Relaxed surfaces of MoTiCu4Te4Se4Cs2 (C2)

Miller indices refer to the conventional cell with roughly a = 11.5 Å, b = 11.5 Å, c = 8.4 Å, beta = 110.1°. A slab's termination, or an adsorbate's site, needn't be the most stable one. Unless it was free, the lattice is the bulk crystal's, which may come from another functional.

A (001) slab (4 Cs, 8 Cu, 2 Mo, 8 Se, 8 Te and 2 Ti atoms), relaxed in r2SCAN with the first 10 atoms held:
32
Lattice="8.2026 0 0 -0.0026 8.2026 0 0 0 32.1264" pbc="T T F"
Se 4.075 2.105 13.457
Se 4.074 6.06 13.535
Te 0.004 2.105 13.595
Te 0.003 6.153 13.661
Cs 5.897 0.255 16.063
Cs 2.291 3.859 16.063
Te -0.003 6.146 18.465
Te 4.045 6.147 18.531
Se 0.091 2.076 18.591
Se 4.046 2.076 18.67
Cs 4.126 5.753 8.477
Te 2.05 0.008 10.591
Te 6.131 0.01 10.606
Se 2.117 4.122 10.756
Se 6.092 4.121 10.792
Mo 8.2 0.002 12.119
Cu 2.063 2.074 12.083
Cu 6.128 2.066 12.115
Ti 4.098 4.106 12.141
Cu 2.069 6.151 12.133
Cu 6.12 6.159 12.163
Cu 0.006 0.027 19.942
Cu 4.083 0.021 20.023
Ti 2.043 2.053 19.997
Cu 0.013 4.085 19.975
Mo 6.149 6.155 20.006
Cu 4.075 4.091 20.054
Se 2.01 0.083 21.343
Se 2.011 4.007 21.383
Te 6.178 0.048 21.503
Te 6.176 4.075 21.517
Cs 3.614 6.171 23.476

A (001) slab (8 Cs, 16 Cu, 4 Mo, 16 Se, 16 Te and 4 Ti atoms), relaxed in r2SCAN:
64
Lattice="11.6021 0 0 0 11.5985 0 0 0 32.1264" pbc="T T F"
Cs 1.107 4.498 8.491
Cs 1.843 9.837 8.705
Te 1.491 1.467 10.611
Te 4.365 4.312 10.582
Te 7.246 7.278 10.588
Te 10.083 10.147 10.623
Se 7.236 1.381 10.794
Se 10.184 4.366 10.819
Se 1.389 7.124 10.751
Se 4.488 10.179 10.758
Cu 5.82 2.858 12.104
Cu 2.888 5.728 12.145
Mo 5.801 5.803 12.096
Cu 8.701 5.833 12.103
Cu 11.575 8.663 12.075
Mo 0.003 11.578 12.112
Cu 2.965 11.569 12.078
Ti 5.837 11.597 12.144
Cu 8.675 0.006 12.187
Cu 0.019 2.91 12.156
Ti 11.578 5.766 12.175
Cu 5.838 8.705 12.178
Se 4.386 1.405 13.466
Se 1.39 4.396 13.55
Se 10.187 7.225 13.468
Te 7.279 4.334 13.595
Te 4.337 7.239 13.645
Te 1.509 10.087 13.552
Se 7.209 10.204 13.565
Te 10.191 1.435 13.667
Cs 6.912 1.451 16.043
Cs 7.598 7.292 16.045
Cs 1.797 1.407 16.082
Cs 1.111 7.248 16.084
Te 10.138 1.46 18.481
Te 1.478 4.364 18.532
Te 4.39 7.264 18.459
Se 7.191 4.303 18.577
Se 1.408 10.094 18.561
Te 7.31 10.211 18.574
Se 4.386 1.474 18.658
Se 10.187 7.294 18.66
Cu 2.874 8.693 19.939
Cu 0.037 11.592 19.948
Mo 0 2.896 20.03
Cu 2.9 2.866 20.024
Ti 5.777 2.932 19.951
Cu 8.689 2.971 19.982
Cu 0.019 5.84 20.023
Cu 5.82 5.789 19.97
Ti 0.036 8.7 19.982
Mo 5.804 8.72 20.015
Cu 8.766 8.728 20.049
Cu 5.773 0.036 20.052
Se 4.383 4.333 21.308
Se 1.435 7.317 21.332
Se 7.19 1.575 21.375
Se 10.289 10.118 21.368
Te 1.445 1.42 21.538
Te 10.166 4.387 21.544
Te 7.292 7.232 21.516
Te 4.282 10.15 21.503
Cs 7.644 10.46 23.422
Cs 6.908 4.201 23.635

A (001) slab (4 Cs, 8 Cu, 2 Mo, 8 Se, 8 Te and 2 Ti atoms), relaxed in r2SCAN with the first 12 atoms held:
32
Lattice="8.2026 0 0 -0.0026 8.2026 0 0 0 29.7243" pbc="T T F"
Mo 8.201 0.002 12.127
Cu 2.059 2.081 12.066
Cu 6.128 2.074 12.127
Ti 4.095 4.106 12.127
Cu 2.065 6.135 12.127
Cu 6.12 6.143 12.188
Se 4.075 2.105 13.457
Se 4.074 6.06 13.535
Te 0.004 2.105 13.595
Te 0.003 6.153 13.661
Cs 5.897 0.255 16.063
Cs 2.291 3.859 16.063
Cs 4.12 5.918 8.528
Cs 8.178 2.424 8.713
Te 6.102 -0.001 10.591
Te 2.07 8.199 10.557
Se 2.13 4.135 10.718
Se 6.082 4.14 10.769
Te 8.171 6.137 18.313
Se 0.057 2.018 18.413
Se 4.065 2.035 18.544
Te 4 6.16 18.456
Ti 2.02 2.02 19.825
Cu 8.175 4.046 19.806
Cu 8.185 8.2 19.832
Cu 4.057 4.067 19.924
Mo 6.132 6.131 19.888
Cu 4.076 0.014 19.956
Se 1.998 0.075 21.194
Se 1.985 3.984 21.175
Te 6.156 4.073 21.387
Te 6.172 8.171 21.422

A (11-2) slab (6 Cs, 12 Cu, 3 Mo, 12 Se, 12 Te and 3 Ti atoms), relaxed in r2SCAN with the first 20 atoms held:
48
Lattice="8.2026 0 0 -2.0553 16.3719 0 0 0 27.9433" pbc="T T F"
Se 4.124 8.393 11.798
Te -0.009 8.251 11.864
Te 6.148 15.126 12.135
Te 2.1 15.094 12.192
Cu 6.139 12.589 12.423
Cu 2.07 12.565 12.48
Cs 2.303 5.075 12.862
Mo -0.004 14.382 13.477
Se 4.123 11.899 13.632
Te -0.009 11.832 13.753
Se -0.094 2.263 14.202
Se 4.154 2.225 14.271
Cu 2.075 16.16 14.521
Cu 6.129 16.196 14.472
Cs 5.906 9.107 15.073
Ti 6.155 1.604 15.447
Se 4.121 15.585 15.743
Te -0.011 15.443 15.809
Te -0.002 5.946 16.079
Te 4.153 5.914 16.137
Te 6.09 7.918 8.222
Te 2.067 7.974 8.197
Cs 0.023 13.774 9.024
Cu 2.235 5.642 9.054
Cu 5.937 5.605 9.146
Se 4.062 4.3 9.341
Mo -0.011 7.211 9.508
Te 0.014 4.638 9.775
Se 2.122 11.408 10.329
Se 6.056 11.427 10.285
Cu 6.128 8.984 10.543
Cu 2.074 8.962 10.558
Cs 5.924 2.071 11.163
Ti 4.099 10.768 11.498
Cu 0.015 3.398 16.399
Cu 4.106 3.381 16.436
Cs 2.367 12.248 16.67
Mo 2.052 5.234 17.449
Se 6.168 2.723 17.572
Te 2.062 2.69 17.795
Se -0.102 9.536 18.119
Se 4.173 9.529 18.299
Cu 0.029 7.102 18.371
Cu 4.107 7.075 18.435
Cs 5.782 16.331 18.767
Ti 6.186 8.84 19.232
Se 6.19 6.546 19.638
Te 2.045 6.333 19.752
